Relaxed crystal structures

Fe2CoSn3 (Cmmm), relaxed in PBE:
{"group": "Cmmm", "cell": {"a": 5.182, "b": 9.438, "c": 4.347}, "sites": [["Sn", "2a", 0, 0, 0], ["Co", "2b", 0.5, 0, 0], ["Fe", "4e", 0.25, 0.25, 0], ["Sn", "4j", 0, 0.3382, 0.5]]}

Y3Fe9Co2B4 (P6/mmm), relaxed in r2SCAN:
{"group": "P6/mmm", "cell": {"a": 5.137, "c": 9.982}, "sites": [["Y", "1a", 0, 0, 0], ["Y", "2e", 0, 0, 0.3421], ["Co", "2c", "1/3", "2/3", 0], ["Fe", "3g", 0.5, 0, 0.5], ["Fe", "6i", 0.5, 0, 0.1983], ["B", "4h", "1/3", "2/3", 0.3497]]}

Fe4BeB (P4/nbm), relaxed in r2SCAN:
{"group": "P4/nbm", "origin": 1, "cell": {"a": 5.233, "c": 4.245}, "sites": [["B", "2a", 0, 0, 0], ["Be", "2b", 0, 0, 0.5], ["Fe", "8m", 0.1642, 0.6642, 0.2436]]}

MnFe3Al2 (C2/m), relaxed in r2SCAN:
{"group": "C2/m", "cell": {"a": 8.699, "b": 3.364, "c": 5.445, "beta": 107.18}, "sites": [["Mn", "2a", 0, 0, 0], ["Fe", "2c", 0, 0, 0.5], ["Fe", "4i", 0.3331, 0, 0.1698], ["Al", "4i", 0.3381, 0, 0.6803]]}

Fe4BeB (I422), relaxed in r2SCAN:
{"group": "I422", "cell": {"a": 5.228, "c": 4.245}, "sites": [["B", "2a", 0, 0, 0], ["Be", "2b", 0, 0, 0.5], ["Fe", "8j", 0.1643, 0.6643, 0.25]]}

Fe3CoBe2 (Fmm2), relaxed in r2SCAN:
{"group": "Fmm2", "cell": {"a": 4.351, "b": 7.412, "c": 7.454}, "sites": [["Co", "4a", 0, 0, 0.165], ["Fe", "4a", 0, 0, 0.8479], ["Fe", "8c", 0, 0.3402, -0.0027], ["Be", "8b", 0.25, 0.25, 0.2478]]}

Fe4BeB (P4/mcc), relaxed in r2SCAN:
{"group": "P4/mcc", "cell": {"a": 5.219, "c": 4.286}, "sites": [["B", "2a", 0, 0, 0.25], ["Be", "2c", 0.5, 0.5, 0.25], ["Fe", "8m", 0.1522, 0.6743, 0]]}
